Relaxed structures from a DFT study of As on N's site in ScAl7N8 (Cm)

They can include metastable forms and reference structures, such as a clean host or a free molecule. Learned potentials proposed many of the starting structures, and made any amorphous part.

A periodic cell (Al56AsN63Sc8, charge +2, atomic moments summing to 1.3 μB), relaxed in r2SCAN:
128
Lattice="-10.0372 -6.3218 -0.0035 10.0372 -6.3218 0.0035 0.0141 -6.3218 10.9645" pbc="T T T"
Sc -5.009 -9.473 0.007
Al 0.044 -9.503 0
N 1.961 -9.464 0.006
Al -5.782 -6.316 0.037
Sc -0.037 -6.317 0.009
N 2.029 -6.319 0.003
Al 5.039 -6.321 0.029
N 6.989 -6.325 0.008
Sc -5.008 -3.167 0.011
N 1.961 -3.176 0.008
Al 0.038 -3.139 0.01
N -2.931 -3.039 0.005
As -3.204 -6.312 0.06
Al -2.45 -11.134 0.943
Al 2.542 -7.876 0.949
Al 2.542 -4.763 0.949
N -0.551 -10.998 0.985
Al 2.465 -10.974 1.018
Al -7.572 -7.984 1.01
N -0.536 -8.03 1.008
N -5.702 -7.858 1.038
N 4.423 -7.813 0.984
Al 7.589 -7.836 0.952
N -5.708 -4.777 1.045
N 4.424 -4.827 0.982
N -0.538 -4.609 1.014
N -0.548 -1.637 0.987
Al -2.35 -8.263 1.088
Al -2.367 -4.396 1.109
Al 5.042 -7.88 2.747
Al 5.041 -4.759 2.745
Al 0.009 -14.233 2.775
N -3.076 -11.082 2.753
Al 5.029 -11.068 2.775
Al 0.007 -11.047 2.773
N 1.904 -11.039 2.801
N -8.129 -7.92 2.796
Al -5.013 -7.886 2.766
N -3.093 -7.91 2.774
Al 0.059 -7.918 2.782
N 1.949 -7.915 2.766
N 6.962 -7.878 2.761
N -3.093 -4.712 2.807
Al 0.061 -4.715 2.781
N 1.952 -4.723 2.768
N -0.653 -9.475 3.547
N -5.65 -6.318 3.55
N 4.396 -6.318 3.545
Al 2.518 -6.319 3.648
N -0.646 -3.158 3.552
Al -2.446 -12.642 3.667
N -0.536 -12.639 3.681
Al 2.499 -12.64 3.663
Al -7.452 -9.487 3.675
N -5.539 -9.486 3.671
Al -2.528 -9.511 3.681
Al 2.583 -9.472 3.68
N 4.492 -9.471 3.676
Al 7.513 -9.451 3.692
Al -2.433 -6.312 3.659
N -0.521 -6.318 3.656
N -2.956 -12.645 5.487
Al 0.04 -12.644 5.52
N 1.988 -12.643 5.513
Sc 5.014 -12.644 5.493
N -7.966 -9.479 5.487
Al -5.001 -9.481 5.518
N -3.048 -9.475 5.504
Sc -0.002 -9.482 5.481
N 2.063 -9.487 5.49
Al 5.036 -9.484 5.521
N 6.987 -9.494 5.506
N -2.954 -6.326 5.471
Al 0.031 -6.322 5.511
N 1.985 -6.322 5.5
Sc 5.002 -6.322 5.482
Sc 0.005 -3.163 5.482
Al -2.467 -14.246 6.368
Al 2.566 -14.236 6.432
Al -2.467 -11.053 6.375
Al 7.565 -11.088 6.426
Al -7.488 -11.045 6.414
Al 2.562 -11.05 6.433
Al -2.472 -7.88 6.427
Al 2.545 -7.922 6.417
N -0.588 -14.133 6.474
N -0.591 -11.155 6.477
N -5.607 -10.971 6.473
N 4.44 -10.969 6.482
N -5.594 -7.996 6.48
N 4.424 -7.994 6.474
N -0.59 -7.81 6.465
N -0.59 -4.835 6.464
N -3.084 -14.283 8.175
Al 0.077 -14.241 8.215
N 1.962 -14.215 8.242
N -8.116 -11.06 8.222
Al 0.071 -11.053 8.219
N 1.958 -11.075 8.243
Al 5.055 -11.052 8.24
N 6.966 -11.064 8.236
Al -5 -11.041 8.226
N -3.082 -11.036 8.205
Al -4.982 -7.918 8.238
N -3.07 -7.916 8.237
Al 0.014 -7.893 8.22
N 1.919 -7.909 8.226
Al 5.038 -7.933 8.222
Al 0.015 -4.758 8.217
Al -2.373 -12.673 8.725
Al -7.524 -12.646 9.026
N -0.571 -12.649 8.995
N -5.628 -9.491 9.045
N 4.407 -9.48 9.047
N -0.602 -6.324 9.046
Al -2.427 -15.835 9.129
N -0.518 -15.804 9.137
Al 2.526 -15.803 9.124
N -5.603 -12.646 9.101
Al 2.586 -12.645 9.146
Al 7.538 -12.648 9.13
Al -2.426 -9.463 9.145
N -0.518 -9.489 9.143
Al 2.523 -9.488 9.125
N 4.499 -12.645 9.153
Sc -9.944 -12.641 10.948
N -2.917 -15.931 10.958
N -7.802 -12.64 10.958

A periodic cell (Al56AsN63Sc8, charge +4), relaxed in r2SCAN:
128
Lattice="-10.0372 -6.3218 -0.0035 10.0372 -6.3218 0.0035 0.0141 -6.3218 10.9645" pbc="T T T"
N -2.858 -9.492 0.035
N 2.01 -9.438 0.003
N -7.852 -6.309 0.002
Sc 0.041 -6.28 0.013
N 2.097 -6.314 0.009
Al 5.056 -6.303 0.025
N 7.054 -6.328 0.026
N -2.946 -3.36 0.024
Al 0.091 -3.177 0.002
N 1.985 -3.173 0.003
As -3.41 -5.446 0.126
Al -2.382 -11.085 0.949
N -5.082 -5.048 0.912
N -0.34 -11 0.953
Al 1.927 -11.013 0.964
Al -7.547 -8.021 1.029
N -0.527 -7.964 1.004
N -5.682 -7.865 0.997
Al 2.585 -7.854 0.964
Al 7.54 -7.852 1.003
N 4.485 -7.81 0.991
Al 2.59 -4.756 0.962
N 4.473 -4.816 0.982
N -0.637 -1.741 0.997
N -0.369 -4.619 1.081
Al -2.311 -8.173 1.174
Al -2.051 -4.219 1.532
Al -4.962 -11.068 2.743
N -3.018 -11.061 2.736
Al -4.998 -7.865 2.744
Al 0.003 -11.048 2.834
N 1.926 -11.042 2.792
N -8.13 -7.926 2.787
Al 0.101 -7.898 2.791
N 1.988 -7.91 2.765
Al 5.057 -7.885 2.771
N 6.972 -7.897 2.788
N -3.08 -7.845 2.793
Al -4.895 -4.778 2.822
N 2.042 -4.719 2.793
Al 0.008 -1.609 2.78
Al 0.188 -4.739 2.863
N -3.027 -4.668 3.013
N -0.641 -9.456 3.528
N -5.652 -6.309 3.524
N 4.444 -6.315 3.548
N -0.656 -3.182 3.548
N 4.514 -9.498 3.643
N -0.532 -12.652 3.675
Al -2.441 -12.627 3.682
Al 2.51 -12.643 3.657
Al -7.41 -9.472 3.691
N -5.5 -9.462 3.658
Al -2.519 -9.475 3.687
Al 2.608 -9.482 3.668
Al -2.384 -6.298 3.747
N -0.474 -6.32 3.69
Al 2.569 -6.323 3.67
Al 7.512 -9.4 3.848
Sc 0.005 -15.776 5.504
Sc -5.031 -12.632 5.496
N -2.954 -12.628 5.485
Al 0.047 -12.632 5.528
N 1.992 -12.635 5.5
Sc 5.01 -12.64 5.49
N -7.971 -9.455 5.482
Al -4.984 -9.463 5.514
N -3.036 -9.451 5.494
Sc 0.011 -9.465 5.478
N 2.076 -9.486 5.473
Al 5.031 -9.481 5.539
N -2.956 -6.315 5.531
Al 0.056 -6.313 5.542
N 2.003 -6.314 5.508
N 6.979 -9.443 5.615
Al -2.477 -14.183 6.448
Al 2.563 -14.216 6.435
Al -7.487 -11.022 6.4
Al -2.457 -11.035 6.359
Al 2.559 -11.046 6.432
Al -2.469 -7.879 6.445
Al 2.549 -7.923 6.41
N -0.597 -14.103 6.493
N -0.577 -11.137 6.471
Al 7.566 -11.067 6.465
N 4.441 -10.973 6.488
N -5.616 -10.946 6.455
N -5.594 -7.985 6.485
N 4.421 -7.992 6.471
N -0.589 -7.806 6.47
N -0.588 -4.813 6.464
N -3.104 -10.988 8.135
Al 0.008 -17.368 8.214
Al 0.045 -14.171 8.232
N 1.942 -14.178 8.248
Al 0.054 -11.061 8.222
N 1.948 -11.076 8.248
N -8.137 -11.026 8.207
Al -5.023 -11.031 8.198
Al 5.062 -11.038 8.241
Al -4.976 -7.906 8.234
Al 0.012 -7.903 8.207
N 1.902 -7.917 8.219
Al 5.005 -7.917 8.226
N -3.116 -14.211 8.265
N 6.975 -11.029 8.282
N -3.066 -7.919 8.275
Al -2.492 -12.579 8.838
Al -7.568 -12.629 8.959
N -5.64 -9.476 9.04
N -0.603 -6.314 9.021
Al -2.42 -15.777 9.134
N -0.519 -15.764 9.13
Al 2.509 -15.776 9.09
N -5.678 -12.638 9.059
N -0.663 -12.609 9.064
Al 2.615 -12.627 9.141
Al 7.541 -12.634 9.116
Al -2.413 -9.495 9.09
Al 2.527 -9.487 9.12
N 4.407 -9.476 9.053
N 4.529 -12.638 9.157
N -0.521 -9.486 9.163
Al 0.044 -15.735 10.922
Al -5.885 -12.708 10.912
Sc 0.007 -6.441 10.912
Sc -4.96 -15.797 10.96
Sc 4.937 -15.818 10.964

A periodic cell (Al56AsN63Sc8, charge -1, atomic moments summing to 0.4 μB), relaxed in r2SCAN:
128
Lattice="-10.0372 -6.3218 -0.0035 10.0372 -6.3218 0.0035 0.0141 -6.3218 10.9645" pbc="T T T"
N -2.95 -9.58 0.007
Sc -5.043 -9.454 0.014
Al 0.037 -9.506 0.017
Al -5.475 -6.321 0.027
As -3.113 -6.322 0.007
Al 5.015 -6.321 0.031
N 6.973 -6.322 0.009
Sc -5.044 -3.189 0.015
N -2.95 -3.064 0.008
Al 0.036 -3.137 0.017
Al -2.473 -11.107 0.944
Al 2.494 -7.869 0.928
Al 7.564 -7.859 0.949
Al 2.494 -4.774 0.927
N -0.58 -10.996 0.994
Al 2.459 -11.031 0.981
N -0.514 -8.079 1.043
Al -7.579 -7.934 0.977
N -5.739 -7.853 1.047
N 4.393 -7.811 0.979
N -5.739 -4.789 1.047
N 4.393 -4.832 0.978
N -0.514 -4.564 1.044
N -0.581 -1.647 0.995
Al -2.361 -8.185 1.095
Al -2.361 -4.459 1.096
Al 5.023 -7.883 2.735
Al 5.023 -4.761 2.735
N -3.096 -11.086 2.753
Al -0.001 -11.048 2.765
N 1.893 -11.045 2.789
N -8.145 -7.92 2.785
Al -5.008 -7.89 2.752
N -3.099 -7.937 2.819
Al 0.057 -7.934 2.78
N 1.947 -7.918 2.772
N 6.941 -7.88 2.757
Al 10.037 -7.917 2.769
Al -5.008 -4.753 2.752
N -3.099 -4.707 2.819
Al 0.057 -4.71 2.781
N 1.947 -4.725 2.772
N -5.658 -6.321 3.545
N 4.384 -6.322 3.543
Al 2.493 -12.643 3.644
N -0.653 -9.489 3.561
Al 2.508 -6.322 3.646
N -0.653 -3.154 3.561
Al -2.459 -12.643 3.655
N -0.549 -12.643 3.668
Al -7.462 -9.484 3.663
N -5.555 -9.488 3.668
Al -2.533 -9.51 3.681
Al 2.576 -9.481 3.667
N 4.483 -9.477 3.672
Al 7.505 -9.456 3.685
Al -2.451 -6.322 3.652
N -0.53 -6.322 3.66
N -2.962 -12.644 5.469
Al 0.032 -12.644 5.504
N 1.987 -12.644 5.501
Sc 4.996 -12.644 5.486
N -7.97 -9.482 5.48
Al -5.003 -9.487 5.513
N -3.056 -9.479 5.499
Sc -0.008 -9.474 5.48
N 2.067 -9.485 5.483
Al 5.034 -9.478 5.517
N 6.981 -9.487 5.503
N -2.966 -6.322 5.476
Al 0.014 -6.322 5.513
N 1.97 -6.322 5.498
Sc 4.99 -6.322 5.483
Sc -0.007 -3.169 5.481
Al -2.468 -14.233 6.371
Al 2.558 -14.241 6.426
N -0.586 -14.138 6.447
Al -2.468 -11.055 6.371
N -0.585 -11.15 6.447
Al 7.547 -11.081 6.428
Al -7.497 -11.047 6.419
Al 2.558 -11.047 6.426
Al -2.49 -7.885 6.425
Al 2.54 -7.919 6.423
N -5.622 -10.969 6.468
N 4.436 -10.966 6.479
N -5.601 -7.999 6.475
N 4.415 -7.996 6.471
N -0.609 -7.806 6.468
N -0.609 -4.838 6.467
N -3.085 -14.27 8.147
N -3.085 -11.019 8.147
Al 0.068 -14.228 8.199
N 1.958 -14.225 8.228
N -8.14 -11.063 8.217
Al -4.996 -11.056 8.224
Al 0.068 -11.06 8.199
N 1.958 -11.063 8.228
N 6.947 -11.05 8.241
Al 5.037 -11.042 8.243
Al -5 -7.924 8.24
N -3.091 -7.916 8.237
Al -0.002 -7.891 8.222
N 1.897 -7.903 8.221
Al 5.041 -7.91 8.227
Al -0.002 -4.753 8.222
Al -2.395 -12.644 8.806
N -0.543 -12.644 8.918
N -5.643 -9.497 9.032
N 4.394 -9.469 9.037
N -0.64 -6.322 9.023
Al -2.449 -15.797 9.142
N -0.533 -15.797 9.138
Al 2.512 -15.813 9.119
Al -7.533 -12.645 9.071
N -5.655 -12.644 9.077
Al 7.51 -12.644 9.124
Al -2.45 -9.492 9.143
N -0.534 -9.491 9.139
Al 2.511 -9.475 9.119
Al 2.538 -12.644 9.158
N 4.471 -12.644 9.151
Sc 0.022 -6.322 10.949
N 1.97 -15.803 10.961
N -7.907 -12.644 10.952
Sc -0.218 -12.643 10.953
N 1.973 -12.643 10.958
N 1.97 -9.485 10.961

A periodic cell (Al56AsN63Sc8, charge +1, atomic moments summing to 0.6 μB), relaxed in r2SCAN:
128
Lattice="-10.0372 -6.3218 -0.0035 10.0372 -6.3218 0.0035 0.0141 -6.3218 10.9645" pbc="T T T"
N -2.926 -9.583 0.011
Sc -5.001 -9.473 0.007
Al 0.034 -9.504 0.011
N 1.96 -9.471 0.006
Al -5.716 -6.32 0.005
As -3.137 -6.321 0.024
Sc -0.071 -6.323 0.012
N 2.011 -6.322 0.002
Al 5.033 -6.322 0.029
N 6.984 -6.322 0.013
Sc -5.003 -3.17 0.007
N 1.96 -3.172 0.006
N -2.927 -3.06 0.012
Al 0.033 -3.14 0.011
Al -2.452 -11.119 0.948
Al 2.532 -7.88 0.947
Al 2.532 -4.763 0.947
N -0.554 -11.007 0.986
Al 2.48 -10.989 1.004
Al -7.557 -7.975 1
N -0.526 -8.044 1.022
N -5.69 -7.855 1.033
N 4.417 -7.816 0.981
Al 7.585 -7.846 0.951
N -5.693 -4.786 1.035
N 4.418 -4.827 0.98
N -0.528 -4.601 1.021
N -0.554 -1.637 0.985
Al -2.368 -8.198 1.121
Al -2.371 -4.444 1.122
Al 5.039 -7.883 2.744
Al 5.04 -4.76 2.744
N -3.079 -11.085 2.756
Al 0.01 -11.051 2.77
N 1.909 -11.045 2.791
Al -10.026 -7.914 2.766
N -8.127 -7.92 2.787
Al -4.996 -7.889 2.765
N -3.09 -7.938 2.831
Al 0.059 -7.927 2.785
N 1.95 -7.918 2.77
N 6.958 -7.88 2.76
Al -4.996 -4.753 2.766
N -3.09 -4.705 2.832
Al 0.057 -4.717 2.784
N 1.95 -4.725 2.77
N -5.649 -6.322 3.546
N 4.392 -6.321 3.544
N -0.642 -9.488 3.555
Al 2.513 -6.322 3.649
N -0.642 -3.156 3.555
Al -2.447 -12.644 3.663
N -0.533 -12.644 3.674
Al 2.504 -12.643 3.656
Al -7.455 -9.487 3.671
N -5.547 -9.488 3.667
Al -2.524 -9.513 3.692
Al 2.583 -9.478 3.675
N 4.49 -9.477 3.671
Al 7.513 -9.452 3.696
Al -2.443 -6.322 3.665
N -0.524 -6.322 3.661
N -2.956 -12.644 5.477
Al 0.038 -12.644 5.513
N 1.99 -12.644 5.507
Sc 5.009 -12.643 5.492
N -7.973 -9.477 5.483
Al -4.999 -9.483 5.514
N -3.05 -9.478 5.505
Sc -0.002 -9.481 5.485
N 2.063 -9.489 5.487
Al 5.038 -9.482 5.517
N 6.987 -9.488 5.509
Sc 10.036 -9.485 5.488
N -2.961 -6.322 5.483
Al 0.021 -6.322 5.514
N 1.975 -6.322 5.5
Sc 5.005 -6.322 5.48
Al -2.466 -14.237 6.375
Al 2.559 -14.237 6.433
Al -2.466 -11.051 6.375
Al 2.558 -11.05 6.433
Al 7.556 -11.082 6.432
Al -7.495 -11.044 6.412
Al -2.481 -7.884 6.429
Al 2.542 -7.922 6.416
N -0.584 -14.133 6.467
N -0.583 -11.155 6.467
N -5.619 -10.97 6.462
N 4.438 -10.968 6.483
N -5.599 -7.997 6.479
N 4.418 -7.995 6.465
N -0.599 -7.809 6.468
N -0.599 -4.834 6.468
N -3.088 -14.278 8.154
Al 0.056 -14.226 8.217
N 1.951 -14.215 8.241
N -8.13 -11.056 8.217
Al 0.056 -11.062 8.218
N 1.951 -11.073 8.242
N 6.961 -11.054 8.246
Al -4.997 -11.04 8.212
N -3.088 -11.011 8.155
Al 5.051 -11.047 8.242
Al -4.986 -7.919 8.239
N -3.076 -7.912 8.243
Al 0.005 -7.893 8.222
N 1.908 -7.91 8.222
Al 5.039 -7.925 8.216
Al 0.005 -4.751 8.221
Al -2.44 -12.645 8.787
Al -7.526 -12.643 9.02
N -0.591 -12.644 8.992
N -5.635 -9.491 9.042
N 4.402 -9.475 9.046
N -0.61 -6.322 9.047
Al -2.436 -15.808 9.136
N -0.525 -15.799 9.143
Al 2.517 -15.805 9.123
N -5.631 -12.643 9.07
Al 2.573 -12.644 9.146
Al 7.531 -12.644 9.134
Al -2.437 -9.479 9.136
N -0.526 -9.489 9.143
Al 2.517 -9.483 9.123
N 4.49 -12.644 9.153
Sc -9.94 -12.644 10.947
N -7.8 -12.643 10.952

A periodic cell (Al56AsN63Sc8, charge +3, atomic moments summing to 0.6 μB), relaxed in r2SCAN:
128
Lattice="-10.0372 -6.3218 -0.0035 10.0372 -6.3218 0.0035 0.0141 -6.3218 10.9645" pbc="T T T"
N -2.875 -9.536 0.024
N 1.967 -9.445 0.001
N -7.861 -6.31 -0.003
Sc 0.002 -6.271 0.035
N 2.063 -6.326 0.012
Al 5.072 -6.324 0.029
N 7.062 -6.293 0.021
Sc -4.996 -3.219 0.025
N 1.956 -3.187 0
N -2.925 -3.053 0.037
Al 0.055 -3.149 0.016
As -3.393 -6.082 0.207
N -4.958 -5.164 0.864
Al -2.388 -11.089 0.955
N -0.355 -10.99 0.968
Al 1.879 -11.015 0.963
Al -7.607 -8.032 1.04
N -0.569 -7.973 1.008
N -5.757 -7.919 1.024
Al 2.585 -7.873 0.953
N 4.47 -7.84 0.975
Al 7.582 -7.834 0.981
Al 2.57 -4.766 0.956
N 4.456 -4.837 0.981
N -0.558 -1.665 1.016
N -0.464 -4.585 1.056
Al -2.374 -8.181 1.151
Al -2.253 -4.339 1.224
Al -4.973 -11.084 2.742
N -3.033 -11.068 2.746
Al 5.072 -7.891 2.747
Al 0.015 -14.23 2.802
Al -0.01 -11.047 2.844
N 1.913 -11.05 2.794
N -8.131 -7.922 2.816
Al -5.034 -7.897 2.751
N -3.11 -7.884 2.814
Al 0.075 -7.905 2.784
N 1.967 -7.924 2.755
N 6.984 -7.873 2.785
Al -4.865 -4.805 2.786
Al 0.103 -4.705 2.823
N 1.988 -4.725 2.779
N -2.995 -4.683 2.904
N -0.654 -9.459 3.543
N -5.651 -6.312 3.516
N 4.42 -6.332 3.539
N 4.518 -9.523 3.605
N -0.615 -3.146 3.59
Al -2.449 -12.632 3.694
N -0.538 -12.635 3.7
Al 2.508 -12.644 3.661
Al -7.441 -9.491 3.693
N -5.526 -9.49 3.674
Al -2.532 -9.493 3.702
Al 2.607 -9.488 3.653
Al -2.393 -6.302 3.708
N -0.491 -6.319 3.673
Al 2.537 -6.326 3.65
Al 7.552 -9.422 3.758
Sc 0.011 -15.783 5.52
Sc 5.005 -12.655 5.484
N -2.97 -12.629 5.504
Al 0.036 -12.633 5.543
N 1.988 -12.642 5.508
N -7.964 -9.469 5.495
Al -5.001 -9.481 5.527
N -3.051 -9.473 5.517
Sc 0.003 -9.483 5.485
N 2.073 -9.498 5.462
Al 5.044 -9.499 5.505
N 6.987 -9.467 5.546
N -2.963 -6.321 5.499
Al 0.045 -6.319 5.521
N 1.996 -6.323 5.502
Sc 4.991 -6.32 5.489
Al -2.481 -14.213 6.414
Al 2.56 -14.228 6.443
Al 2.558 -11.053 6.433
Al 7.559 -11.075 6.437
Al -7.492 -11.037 6.407
Al -2.477 -11.048 6.406
N 4.418 -8.015 6.447
Al -2.479 -7.881 6.437
Al 2.544 -7.935 6.4
N -0.601 -14.107 6.499
N -0.596 -11.143 6.495
N -5.618 -10.965 6.476
N 4.44 -10.98 6.475
N -5.599 -7.995 6.493
N -0.598 -7.814 6.451
N -0.597 -4.83 6.457
N -3.12 -14.252 8.217
Al 0.045 -14.191 8.236
Al 0.041 -11.064 8.242
N 1.939 -11.087 8.246
Al 10.034 -11.059 8.208
N -8.145 -11.033 8.211
Al -5.037 -11.049 8.229
N -3.119 -11.016 8.225
Al 5.051 -11.049 8.235
Al -4.981 -7.922 8.248
Al -0.006 -7.912 8.196
N 1.889 -7.927 8.207
Al 5.001 -7.938 8.207
N 1.942 -14.196 8.255
N 6.961 -11.04 8.253
N -3.075 -7.916 8.252
Al -2.479 -12.64 8.835
N -5.698 -12.667 9.048
Al -7.58 -12.64 8.955
N 4.391 -9.487 9.046
N -0.619 -6.324 8.997
Al -2.438 -15.802 9.126
N -0.534 -15.782 9.125
Al 2.517 -15.789 9.113
N -0.653 -12.633 9.066
Al 7.525 -12.638 9.111
N -5.635 -9.491 9.076
Al 2.508 -9.496 9.119
Al 2.602 -12.639 9.152
N 4.519 -12.645 9.161
Al -2.435 -9.461 9.16
N -0.532 -9.483 9.161
Al 0.011 -15.729 10.924
Al -5.89 -12.762 10.909
Sc 0.002 -6.408 10.891
Sc -4.977 -15.81 10.961

A periodic cell (Al56AsN63Sc8, charge +6), relaxed in r2SCAN:
128
Lattice="-10.0372 -6.3218 -0.0035 10.0372 -6.3218 0.0035 0.0141 -6.3218 10.9645" pbc="T T T"
N -2.88 -9.499 0.007
N 2.078 -9.453 0.012
N -7.782 -6.314 0.013
N 2.082 -6.304 0
Al 5.005 -6.25 0.001
Sc 0.052 -0.114 0.004
N -2.984 -3.279 0.158
As -3.378 -5.061 0.797
Al -2.41 -11.078 0.938
Al 7.378 -7.724 0.942
N -0.471 -11.037 0.951
Al 2.333 -11.011 0.985
Al -7.489 -8.001 1.03
N -0.498 -8.01 0.998
N -5.627 -7.838 1.027
Al 2.571 -7.831 0.972
N 4.47 -7.749 1
N -5.32 -4.883 0.979
Al 2.58 -4.751 0.958
N 4.451 -4.787 0.992
N -0.405 -4.623 1.007
N -0.742 -1.819 0.998
Al -2.276 -8.257 1.168
Al -1.581 -3.441 1.663
Al -4.967 -11.062 2.746
N -3.037 -11.073 2.74
N -3.082 -4.721 2.655
Al 0.016 -14.214 2.783
Al 0.033 -11.053 2.774
N 1.972 -11.043 2.786
N -8.145 -7.936 2.776
Al -4.979 -7.885 2.769
N -3.064 -7.874 2.769
Al 0.108 -7.935 2.788
N 1.994 -7.907 2.774
Al 5.015 -7.852 2.774
N 6.948 -7.903 2.759
Al 0.181 -4.84 2.793
N 2.016 -4.727 2.788
Al 4.943 -11.067 2.873
N -0.787 -3.226 3.407
N -0.622 -9.486 3.534
N -5.659 -6.331 3.55
N 4.434 -6.297 3.563
N -0.526 -12.653 3.665
Al 2.493 -12.661 3.681
Al -2.438 -12.617 3.685
Al -7.413 -9.49 3.691
N -5.511 -9.466 3.669
Al -2.504 -9.507 3.696
Al 2.583 -9.459 3.702
N 4.52 -9.463 3.691
Al -2.377 -6.353 3.682
N -0.487 -6.346 3.671
Al 2.566 -6.319 3.682
Al 7.349 -9.409 3.815
Sc -0.028 -3.174 5.422
Al 0.039 -12.651 5.53
Sc -5.03 -12.633 5.504
N -2.948 -12.648 5.495
N 1.976 -12.646 5.506
Sc 5.014 -12.65 5.506
N -8.003 -9.472 5.47
Al -4.981 -9.474 5.52
N -3.028 -9.468 5.511
Sc -0.001 -9.484 5.494
N 2.07 -9.487 5.495
N -2.945 -6.306 5.461
Al 0.062 -6.325 5.538
N 2.001 -6.319 5.508
Al 4.991 -9.483 5.585
N 6.952 -9.498 5.575
Al -2.469 -14.226 6.413
Al 2.552 -14.235 6.427
Al 2.552 -11.061 6.439
Al -7.488 -11.031 6.404
Al -2.466 -11.049 6.387
Al -2.462 -7.878 6.435
Al 2.547 -7.916 6.427
N -0.59 -14.166 6.458
N -0.593 -11.166 6.481
Al 7.581 -11.096 6.453
N -5.606 -10.955 6.468
N 4.429 -10.987 6.492
N -5.599 -7.994 6.473
N 4.424 -7.982 6.494
N -0.587 -7.803 6.475
N -0.573 -4.815 6.459
N -3.078 -14.247 8.242
Al 0.073 -14.231 8.207
N 1.953 -14.195 8.238
Al -10.004 -11.068 8.218
N -8.108 -11.054 8.215
Al 0.073 -11.074 8.211
Al -5.011 -11.036 8.214
N -3.095 -11.037 8.245
Al 5.072 -11.047 8.237
Al -4.977 -7.899 8.218
Al 0.027 -7.891 8.214
N 1.923 -7.906 8.237
Al 5.045 -7.924 8.235
N 1.954 -11.068 8.252
N 6.989 -11.045 8.251
N -3.058 -7.93 8.28
Al -2.383 -12.642 8.743
Al -7.511 -12.635 8.992
N -0.605 -12.649 9.033
N -5.634 -9.471 9.008
N 4.437 -9.48 9.046
Al -2.39 -15.812 9.132
N -0.484 -15.796 9.144
Al 2.518 -15.788 9.069
N -5.584 -12.638 9.104
Al 2.604 -12.634 9.126
N 4.51 -12.638 9.143
Al 7.552 -12.631 9.109
Al -2.413 -9.501 9.125
N -0.525 -9.495 9.138
Al 2.57 -9.482 9.095
N -0.582 -6.322 9.078
Al 0.096 -15.819 10.946
Sc 4.87 -15.713 10.926
Al -5.779 -12.706 10.932
N 6.984 -12.578 10.942
Al 0.192 -9.534 10.859
Sc -4.96 -15.786 10.959
Sc 0.044 -12.639 10.959
N 2.043 -9.466 10.959

A periodic cell (Al56AsN63Sc8, charge +5, atomic moments summing to 0.6 μB), relaxed in r2SCAN:
128
Lattice="-10.0372 -6.3218 -0.0035 10.0372 -6.3218 0.0035 0.0141 -6.3218 10.9645" pbc="T T T"
N -2.835 -9.509 0.027
N 2.053 -9.455 0.002
N -7.836 -6.33 0.01
Al 5.042 -6.283 0.007
N -2.966 -3.304 0.064
As -3.286 -5.206 0.351
Al -2.368 -11.09 0.945
N -0.325 -11.044 0.936
N -5.057 -5.019 0.923
Al 2.59 -4.76 0.948
Al 1.911 -11.039 0.965
Al -7.513 -8.027 1.024
N -0.501 -7.997 1.001
N -5.657 -7.87 1.007
Al 2.59 -7.844 0.968
N 4.5 -7.79 0.99
Al 7.406 -7.808 0.952
N 4.472 -4.807 0.98
N -0.373 -4.652 1.04
N -0.752 -1.875 1.017
Al -2.279 -8.223 1.181
Al -1.727 -3.671 1.723
Al -4.955 -11.071 2.74
N -3.01 -11.073 2.732
Al -4.976 -7.87 2.745
Al 0.009 -11.068 2.831
N 1.927 -11.053 2.792
N -8.14 -7.938 2.773
N -3.061 -7.85 2.778
Al 0.119 -7.93 2.79
N 2.008 -7.923 2.767
Al 5.041 -7.885 2.776
N 6.961 -7.917 2.78
Al -4.889 -4.773 2.814
Al 0.216 -4.83 2.822
N 2.054 -4.734 2.79
Al 0.008 -1.613 2.777
N -2.99 -4.653 2.877
N -0.733 -3.232 3.443
N -0.633 -9.48 3.526
N -5.637 -6.309 3.516
N 4.456 -6.315 3.555
N -0.534 -12.677 3.664
Al 2.52 -12.65 3.651
Al -2.441 -12.637 3.682
Al -7.399 -9.486 3.687
N -5.492 -9.465 3.66
Al -2.512 -9.487 3.693
Al 2.618 -9.497 3.672
N 4.536 -9.502 3.658
N -0.46 -6.353 3.684
Al -2.366 -6.285 3.695
Al 2.584 -6.334 3.674
Al 7.403 -9.413 3.886
Sc -0.011 -3.16 5.441
Al 0.054 -12.652 5.522
Sc -5.023 -12.634 5.504
N -2.946 -12.641 5.492
N 1.994 -12.647 5.489
N -7.986 -9.47 5.47
Al -4.972 -9.47 5.517
N -3.023 -9.464 5.503
Sc 0.017 -9.477 5.48
N 2.088 -9.493 5.476
Sc -5.015 -6.323 5.476
N -2.937 -6.308 5.491
Al 0.07 -6.327 5.537
N 2.014 -6.323 5.505
Al 5.01 -9.488 5.566
N 6.966 -9.458 5.642
Al 2.567 -14.229 6.42
Al 2.564 -11.063 6.428
Al -7.483 -11.032 6.399
Al -2.451 -11.049 6.375
Al -2.457 -7.876 6.428
Al 2.557 -7.925 6.416
Al -2.465 -14.189 6.46
N -0.583 -14.144 6.466
N -0.572 -11.157 6.463
Al 7.581 -11.085 6.465
N -5.607 -10.95 6.462
N 4.443 -10.988 6.49
N -5.587 -7.989 6.472
N 4.429 -7.99 6.488
N -0.578 -7.81 6.468
N -0.57 -4.816 6.457
Al 0.065 -14.197 8.209
N 1.955 -14.191 8.233
Al -10.007 -11.062 8.21
Al 0.071 -11.074 8.207
N 1.959 -11.078 8.244
N -8.115 -11.046 8.209
Al -5.013 -11.036 8.208
N -3.095 -11.005 8.186
Al 5.075 -11.043 8.237
Al -4.97 -7.904 8.223
Al 0.03 -7.906 8.201
N 1.921 -7.915 8.226
Al 5.031 -7.916 8.239
N -3.09 -14.211 8.285
N 6.991 -11.035 8.272
N -3.056 -7.914 8.263
Al -2.444 -12.589 8.861
Al -7.536 -12.636 8.984
N -0.626 -12.629 9.041
N -5.63 -9.473 9.023
N -0.582 -6.325 9.049
Al -2.397 -15.791 9.132
N -0.495 -15.781 9.122
Al 2.52 -15.785 9.07
N -5.627 -12.637 9.097
Al 2.621 -12.638 9.126
N 4.532 -12.638 9.147
Al 7.552 -12.632 9.103
Al -2.415 -9.48 9.099
N -0.519 -9.495 9.141
Al 2.556 -9.49 9.1
N 4.43 -9.48 9.053
Al 0.066 -15.76 10.908
Al -5.828 -12.703 10.944
Al 0.149 -9.555 10.903
Sc -0.003 -6.527 10.939
Sc -4.936 -15.798 10.96
Sc 4.85 -15.812 10.961
Sc 0.067 -12.637 10.96
N 2.119 -12.639 10.963
N 7.051 -12.614 10.963
N 2.017 -9.492 10.957
